Relaxed structures: R-3m Sr3P2O8(01-12) on Fm-3m SrO(100)

2 cells of Sr3P2O8(01-12) on 6 of SrO(100), with [01-1-1] along [011]; the film is strained by +1.8% and +0.1% in the plane and −0.5% along its normal. The learned potential PET-MAD placed the film on the substrate, for up to three pairs of terminations. DFT then relaxed up to 6 Å on each side of the interface, with the rest of the substrate held and the rest of the film rigid, and the same atoms of each slab alone.

The interface (122 O, 20 P and 72 Sr atoms), relaxed in r2SCAN+rVV10:
214
Lattice="7.2816 0 0 0 10.9224 0 0 0 51.84" pbc="T T F"
Sr 0 0 6.663
Sr 3.64 0 6.663
O 1.819 1.816 6.734
O 5.46 1.816 6.734
Sr 0 3.641 6.663
Sr 3.64 3.641 6.663
O 1.819 5.457 6.734
O 5.46 5.457 6.734
Sr 0 7.282 6.663
Sr 3.64 7.282 6.663
O 1.819 9.098 6.734
O 5.46 9.098 6.734
O 3.639 0.001 9.215
O 7.28 0.001 9.215
Sr 1.821 1.822 9.213
Sr 5.462 1.822 9.213
O 3.639 3.642 9.215
O 7.28 3.642 9.215
Sr 1.821 5.463 9.213
Sr 5.462 5.463 9.213
O 3.639 7.283 9.215
O 7.28 7.283 9.215
Sr 1.821 9.104 9.213
Sr 5.462 9.104 9.213
Sr 0 0 11.795
Sr 3.641 0 11.795
O 1.82 1.82 11.795
O 5.461 1.82 11.795
Sr 0 3.641 11.795
Sr 3.641 3.641 11.795
O 1.82 5.461 11.795
O 5.461 5.461 11.795
Sr 0 7.282 11.795
Sr 3.641 7.282 11.795
O 1.82 9.102 11.795
O 5.461 9.102 11.795
O 0 0 14.369
O 3.641 0 14.369
Sr 1.82 1.82 14.369
Sr 5.461 1.82 14.369
O 0 3.641 14.369
O 3.641 3.641 14.369
Sr 1.82 5.461 14.369
Sr 5.461 5.461 14.369
O 0 7.282 14.369
O 3.641 7.282 14.369
Sr 1.82 9.102 14.369
Sr 5.461 9.102 14.369
Sr 0 0 16.944
Sr 3.641 0 16.944
O 1.82 1.82 16.944
O 5.461 1.82 16.944
Sr 0 3.641 16.944
Sr 3.641 3.641 16.944
O 1.82 5.461 16.944
O 5.461 5.461 16.944
Sr 0 7.282 16.944
Sr 3.641 7.282 16.944
O 1.82 9.102 16.944
O 5.461 9.102 16.944
Sr 5.422 5.446 19.42
O 0.013 3.625 19.482
O 3.64 3.606 19.514
Sr 1.857 5.443 19.473
O 0.014 7.303 19.513
O 3.624 7.332 19.52
Sr 1.837 9.114 19.528
Sr 5.44 9.129 19.541
O 0.051 0 19.561
Sr 1.862 1.827 19.574
Sr 5.428 1.81 19.562
O 3.603 10.917 19.591
O 5.427 5.507 21.784
Sr 7.231 3.769 21.949
O 1.882 5.494 21.87
Sr 7.215 7.128 21.949
O 5.504 1.829 22.048
O 5.5 9.07 22.019
Sr 3.664 7.232 22.059
Sr 7.268 10.906 22.085
Sr 3.734 3.777 22.292
Sr 3.809 0.006 22.535
O 1.808 1.929 22.494
O 1.76 8.952 22.533
O 7.234 4.644 24.271
O 0.033 10.889 24.55
Sr 0.928 2.374 24.711
O 4.75 4.542 24.736
Sr 0.869 8.5 24.751
O 4.804 10.702 24.981
P 6.113 5.091 25.218
O 6.11 6.649 25.388
P 6.184 10.865 25.601
O 2.141 6.81 26.225
O 2.307 1.317 26.404
O 6.322 1.25 26.439
O 2.127 4.181 26.387
O 2.269 9.646 26.407
Sr 4.345 8.192 26.505
O 6.465 9.635 26.536
Sr 4.311 2.9 26.569
O 6.377 4.408 26.614
P 2.328 5.535 27.093
P 2.436 0.022 27.23
O 3.748 5.579 27.716
O 3.782 10.914 27.962
Sr 0.791 2.816 28.109
O 1.273 5.623 28.247
Sr 0.85 8.266 28.195
O 1.292 0.041 28.286
O 5.532 2.762 28.743
O 5.539 8.17 28.713
Sr 6.034 0.062 28.831
Sr 5.981 5.462 28.828
O 3.044 2.783 29.126
O 3.061 8.217 29.121
P 4.414 2.758 29.812
P 4.429 8.217 29.805
O 0.317 1.501 30.498
O 0.296 4.037 30.499
O 0.317 6.962 30.498
O 0.296 9.498 30.499
Sr 2.439 0.03 30.589
Sr 2.439 5.491 30.589
O 4.576 1.493 30.685
O 4.567 4.027 30.682
O 4.576 6.954 30.685
O 4.567 9.488 30.682
P 0.462 2.769 31.376
P 0.462 8.23 31.376
O 1.841 2.764 32.041
O 1.841 8.225 32.041
Sr 6.121 0.032 32.317
Sr 6.121 5.493 32.317
O 6.635 2.777 32.454
O 6.635 8.238 32.454
O 3.542 0.015 32.907
O 3.542 5.476 32.907
Sr 4.055 2.765 33.046
Sr 4.055 8.227 33.046
O 1.053 0.042 33.325
O 1.053 5.503 33.325
P 2.435 0.029 33.986
P 2.435 5.49 33.986
O 5.597 1.306 34.68
O 5.619 4.232 34.679
O 5.597 6.767 34.68
O 5.619 9.693 34.679
Sr 0.459 2.76 34.77
Sr 0.459 8.221 34.77
O 2.587 1.296 34.864
O 2.596 4.223 34.866
O 2.587 6.757 34.864
O 2.596 9.684 34.866
P 5.763 0.039 35.558
P 5.763 5.5 35.558
O 7.143 0.033 36.222
O 7.143 5.494 36.222
Sr 4.141 2.762 36.498
Sr 4.141 8.223 36.498
O 4.655 0.046 36.636
O 4.655 5.507 36.636
O 1.562 2.746 37.089
O 1.562 8.207 37.089
Sr 2.075 0.035 37.227
Sr 2.075 5.496 37.227
O 6.355 2.772 37.507
O 6.355 8.234 37.507
P 0.455 2.759 38.168
P 0.455 8.22 38.168
O 3.639 1.501 38.861
O 3.618 4.037 38.862
O 3.639 6.962 38.861
O 3.618 9.498 38.862
Sr 5.761 0.03 38.952
O 0.616 1.493 39.048
O 0.607 4.027 39.045
Sr 5.761 5.491 38.952
O 0.616 6.954 39.048
O 0.607 9.488 39.045
P 3.783 2.769 39.739
P 3.783 8.23 39.739
O 5.155 2.768 40.416
O 5.155 8.23 40.416
Sr 2.207 0.018 40.798
O 2.679 2.784 40.827
Sr 2.207 5.479 40.798
O 2.679 8.245 40.827
Sr 0.104 2.721 41.311
O 6.941 5.413 41.281
Sr 0.104 8.182 41.311
O 6.941 10.874 41.281
O 4.47 0.058 41.727
O 4.47 5.519 41.727
P 5.856 0.029 42.403
P 5.856 5.491 42.403
O 1.629 1.387 42.981
Sr 3.91 2.643 43.023
O 1.629 6.848 42.981
Sr 3.91 8.104 43.023
O 6.063 1.358 43.163
O 6.004 4.197 43.246
O 6.063 6.819 43.163
O 6.004 9.658 43.246
O 1.973 4.354 43.421
O 1.973 9.816 43.421
P 1.98 0.315 44.108
P 1.98 5.776 44.108
O 3.356 0.727 44.601
Sr 0.281 2.853 44.635
O 3.356 6.188 44.601
Sr 0.281 8.314 44.635
O 0.877 0.361 45.17
O 0.877 5.822 45.17

The strained slab of R-3m Sr3P2O8(01-12) alone (80 O, 20 P and 30 Sr atoms), relaxed in r2SCAN+rVV10:
130
Lattice="7.2816 0 0 0 10.9224 0 0 0 34.56" pbc="T T F"
O 0.056 5.163 6.885
O 0.056 10.625 6.884
Sr 0.665 2.685 7.401
Sr 0.665 8.146 7.401
O 4.864 4.818 7.46
O 4.864 10.279 7.459
P 6.241 5.222 7.953
P 6.241 10.683 7.953
O 6.264 1.183 8.636
O 6.265 6.644 8.636
O 2.216 1.339 8.805
O 2.216 6.801 8.805
O 2.165 4.179 8.883
O 2.165 9.64 8.883
Sr 4.315 2.886 9.042
Sr 4.315 8.347 9.042
O 6.593 4.149 9.077
O 6.593 9.61 9.077
P 2.371 0.045 9.645
P 2.371 5.506 9.645
O 3.761 0.019 10.316
O 3.761 5.48 10.316
Sr 0.847 2.809 10.728
Sr 0.847 8.27 10.728
O 1.289 0.117 10.769
O 1.29 5.578 10.769
O 5.551 2.744 11.229
O 5.551 8.205 11.229
Sr 6.018 0.054 11.254
Sr 6.018 5.515 11.254
O 3.076 2.772 11.63
O 3.076 8.234 11.63
P 4.446 2.764 12.316
P 4.446 8.225 12.316
O 0.339 1.508 13.003
O 0.318 4.044 13.004
O 0.339 6.969 13.003
O 0.318 9.505 13.004
Sr 2.461 0.037 13.094
Sr 2.461 5.498 13.094
O 4.598 1.5 13.19
O 4.589 4.034 13.187
O 4.598 6.961 13.19
O 4.589 9.495 13.187
P 0.483 2.776 13.882
P 0.483 8.238 13.882
O 1.863 2.771 14.546
O 1.863 8.232 14.546
Sr 6.143 0.038 14.822
Sr 6.143 5.5 14.822
O 6.657 2.784 14.959
O 6.657 8.245 14.959
O 3.564 0.022 15.412
O 3.564 5.484 15.412
Sr 4.077 2.772 15.551
Sr 4.077 8.234 15.551
O 1.075 0.049 15.83
O 1.075 5.51 15.83
P 2.456 0.036 16.491
P 2.456 5.497 16.491
O 5.619 1.313 17.185
O 5.641 4.239 17.185
O 5.619 6.774 17.185
O 5.641 9.7 17.185
Sr 0.481 2.767 17.275
Sr 0.481 8.228 17.275
O 2.609 1.303 17.369
O 2.618 4.23 17.371
O 2.609 6.764 17.369
O 2.618 9.691 17.371
P 5.785 0.046 18.063
P 5.785 5.507 18.063
O 7.165 0.04 18.727
O 7.165 5.501 18.727
Sr 4.163 2.769 19.003
Sr 4.163 8.23 19.003
O 4.677 0.053 19.141
O 4.677 5.514 19.141
O 1.584 2.753 19.594
O 1.584 8.214 19.594
Sr 2.097 0.042 19.732
Sr 2.097 5.503 19.732
O 6.377 2.78 20.012
O 6.377 8.241 20.012
P 0.476 2.766 20.673
P 0.476 8.227 20.673
O 3.661 1.508 21.366
O 3.639 4.044 21.367
O 3.661 6.969 21.366
O 3.639 9.505 21.367
Sr 5.783 0.037 21.457
Sr 5.783 5.498 21.457
O 0.637 1.5 21.553
O 0.629 4.034 21.55
O 0.637 6.961 21.553
O 0.629 9.495 21.55
P 3.805 2.776 22.245
P 3.805 8.238 22.245
O 5.177 2.776 22.921
O 5.177 8.237 22.921
Sr 2.228 0.025 23.303
O 2.701 2.791 23.332
Sr 2.228 5.486 23.303
O 2.701 8.252 23.332
Sr 0.126 2.728 23.816
O 6.963 5.42 23.786
Sr 0.126 8.189 23.816
O 6.963 10.881 23.786
O 4.492 0.065 24.232
O 4.492 5.526 24.232
P 5.878 0.036 24.909
P 5.878 5.498 24.909
O 1.651 1.394 25.486
Sr 3.932 2.65 25.528
O 1.651 6.856 25.486
Sr 3.932 8.111 25.528
O 6.085 1.365 25.669
O 6.085 6.826 25.669
O 6.026 4.204 25.751
O 6.026 9.665 25.751
O 1.995 4.362 25.926
O 1.995 9.823 25.926
P 2.002 0.322 26.613
P 2.002 5.783 26.613
O 3.378 0.734 27.106
Sr 0.303 2.86 27.14
O 3.378 6.195 27.106
Sr 0.303 8.321 27.14
O 0.899 0.368 27.675
O 0.899 5.829 27.675
